Relaxed crystal structures

NaPd3 (Pm-3m), relaxed in r2SCAN:
{"group": "Pm-3m", "cell": {"a": 3.969}, "sites": [["Na", "1a", 0, 0, 0], ["Pd", "3c", 0, 0.5, 0.5]]}

KPd2 (Fd-3m), relaxed in r2SCAN:
{"group": "Fd-3m", "origin": 2, "cell": {"a": 7.821}, "sites": [["K", "8a", 0.125, 0.125, 0.125], ["Pd", "16d", 0.5, 0.5, 0.5]]}

RbPd2 (Fd-3m), relaxed in r2SCAN:
{"group": "Fd-3m", "origin": 2, "cell": {"a": 7.983}, "sites": [["Rb", "8a", 0.125, 0.125, 0.125], ["Pd", "16d", 0.5, 0.5, 0.5]]}

RbKPd4 (F-43m), relaxed in r2SCAN:
{"group": "F-43m", "cell": {"a": 7.903}, "sites": [["K", "4a", 0, 0, 0], ["Rb", "4c", 0.25, 0.25, 0.25], ["Pd", "16e", 0.6252, 0.6252, 0.6252]]}

RbPd2 (Fd-3m), relaxed in PBEsol:
{"group": "Fd-3m", "origin": 2, "cell": {"a": 7.876}, "sites": [["Rb", "8a", 0.125, 0.125, 0.125], ["Pd", "16d", 0.5, 0.5, 0.5]]}

RbPd2 (Cmcm), relaxed in r2SCAN:
{"group": "Cmcm", "cell": {"a": 4.621, "b": 11.751, "c": 5.328}, "sites": [["Rb", "4c", 0, 0.2622, 0.25], ["Pd", "4a", 0, 0, 0], ["Pd", "4c", 0, 0.5217, 0.25]]}

KPd2 (P63/mmc), relaxed in r2SCAN:
{"group": "P6_3/mmc", "cell": {"a": 5.533, "c": 9.135}, "sites": [["K", "4f", "1/3", "2/3", 0.0637], ["Pd", "2a", 0, 0, 0], ["Pd", "6h", 0.8349, 0.6698, 0.25]]}

KPd2 (P63/mmc), relaxed in r2SCAN:
{"group": "P6_3/mmc", "cell": {"a": 5.53, "c": 18.162}, "sites": [["K", "4e", 0, 0, 0.0927], ["K", "4f", "1/3", "2/3", 0.844], ["Pd", "4f", "1/3", "2/3", 0.1227], ["Pd", "6g", 0.5, 0, 0], ["Pd", "6h", 0.1683, 0.3366, 0.25]]}

KPd2 (Cmcm), relaxed in r2SCAN:
{"group": "Cmcm", "cell": {"a": 4.594, "b": 11.273, "c": 5.299}, "sites": [["K", "4c", 0, 0.2618, 0.25], ["Pd", "4a", 0, 0, 0], ["Pd", "4c", 0, 0.5241, 0.25]]}
